Relaxed surfaces of Ni6CuAl (P4/mmm)

Miller indices refer to the conventional cell with roughly a = 3.5 Å, c = 7.1 Å. A slab's termination, or an adsorbate's site, needn't be the most stable one. Unless it was free, the lattice is the bulk crystal's, which may come from another functional.

A (112) slab (4 Al, 4 Cu and 24 Ni atoms, net moment 10 μB), relaxed in RPBE:
32
Lattice="5.0744 0 0 0 8.7948 0 0 0 20.361" pbc="T T F"
Al 2.537 2.937 7.042
Cu 0 7.34 7.035
Ni 1.268 0.742 7.117
Ni 3.807 0.742 7.117
Ni 0 2.938 7.105
Ni 1.266 5.133 7.129
Ni 3.809 5.133 7.129
Ni 2.537 7.345 7.137
Ni 2.537 1.475 9.146
Ni 1.278 3.67 9.145
Ni 3.796 3.67 9.145
Ni 0 5.881 9.146
Ni 1.258 8.055 9.148
Ni 3.817 8.055 9.148
Al 0 1.476 9.161
Cu 2.537 5.866 9.163
Ni 0 0 11.215
Ni 1.279 2.215 11.213
Ni 3.795 2.215 11.213
Cu 0 4.404 11.199
Ni 2.537 4.389 11.215
Ni 1.259 6.6 11.216
Ni 3.816 6.6 11.216
Al 2.537 8.794 11.2
Ni 1.27 0.733 13.244
Ni 3.805 0.733 13.244
Ni 0 2.925 13.224
Ni 1.271 5.137 13.232
Ni 3.803 5.137 13.232
Cu 2.537 2.93 13.326
Al 0 7.333 13.319
Ni 2.537 7.332 13.256

A (112) slab with H added as an adsorbate (4 Al, 4 Cu, 1 H and 24 Ni atoms, net moment 10 μB), relaxed in RPBE with the first 16 atoms held:
33
Lattice="5.0744 0 0 0 8.7948 0 0 0 20.361" pbc="T T F"
Al 2.537 2.937 5.792
Cu 0 7.34 5.785
Ni 1.268 0.742 5.867
Ni 3.807 0.742 5.867
Ni 0 2.938 5.855
Ni 1.266 5.133 5.879
Ni 3.809 5.133 5.879
Ni 2.537 7.345 5.887
Al 0 1.476 7.911
Ni 2.537 1.475 7.896
Ni 1.278 3.67 7.895
Ni 3.796 3.67 7.895
Ni 0 5.881 7.896
Cu 2.537 5.866 7.913
Ni 1.258 8.055 7.898
Ni 3.817 8.055 7.898
Cu 0 4.405 9.942
Ni 0 0.006 9.965
Ni 1.278 2.21 9.963
Ni 3.796 2.21 9.963
Ni 2.537 4.389 9.961
Ni 1.262 6.601 9.967
Ni 3.812 6.601 9.967
Al 2.537 8.792 9.968
Ni 1.269 0.734 12.032
Ni 3.805 0.734 12.032
Ni 0 2.917 11.956
Ni 1.273 5.137 11.972
Ni 3.801 5.137 11.972
Cu 2.537 2.946 12.069
Al 0 7.338 12.052
Ni 2.537 7.336 12.058
H 2.537 0.02 12.936

A (112) slab with H added as an adsorbate (4 Al, 4 Cu, 1 H and 24 Ni atoms, net moment 10 μB), relaxed in RPBE with the first 16 atoms held:
33
Lattice="5.0744 0 0 0 8.7948 0 0 0 20.361" pbc="T T F"
Al 2.537 2.937 5.792
Cu 0 7.34 5.785
Ni 1.268 0.742 5.867
Ni 3.807 0.742 5.867
Ni 0 2.938 5.855
Ni 1.266 5.133 5.879
Ni 3.809 5.133 5.879
Ni 2.537 7.345 5.887
Al 0 1.476 7.911
Ni 2.537 1.475 7.896
Ni 1.278 3.67 7.895
Ni 3.796 3.67 7.895
Ni 0 5.881 7.896
Cu 2.537 5.866 7.913
Ni 1.258 8.055 7.898
Ni 3.817 8.055 7.898
Ni 1.279 2.214 9.959
Ni 3.795 2.214 9.959
Cu 0 4.407 9.962
Ni 2.537 4.387 9.956
Ni 1.26 6.598 9.962
Ni 3.815 6.598 9.962
Ni 0 8.793 9.96
Al 2.537 8.785 9.958
Ni 1.27 0.724 11.988
Ni 3.804 0.724 11.988
Ni 0 2.909 11.966
Ni 1.257 5.121 12.006
Ni 3.817 5.121 12.006
Cu 2.537 2.911 12.068
Al 0 7.331 12.057
Ni 2.537 7.336 12.065
H 2.537 5.795 12.869
